Relaxed crystal structures

Pd2Cu (I4/mmm), relaxed in r2SCAN:
{"group": "I4/mmm", "cell": {"a": 2.733, "c": 11.094}, "sites": [["Pd", "4e", 0, 0, 0.3411], ["Cu", "2a", 0, 0, 0]]}

Pd2Ag (I4/mmm), relaxed in r2SCAN:
{"group": "I4/mmm", "cell": {"a": 2.775, "c": 12.18}, "sites": [["Pd", "4e", 0, 0, 0.3306], ["Ag", "2a", 0, 0, 0]]}

Pd2Au (I4/mmm), relaxed in r2SCAN:
{"group": "I4/mmm", "cell": {"a": 2.806, "c": 12.017}, "sites": [["Pd", "4e", 0, 0, 0.3302], ["Au", "2a", 0, 0, 0]]}

Pd2Be (I4/mmm), relaxed in PBEsol:
{"group": "I4/mmm", "cell": {"a": 2.739, "c": 9.705}, "sites": [["Pd", "4e", 0, 0, 0.3556], ["Be", "2a", 0, 0, 0]]}
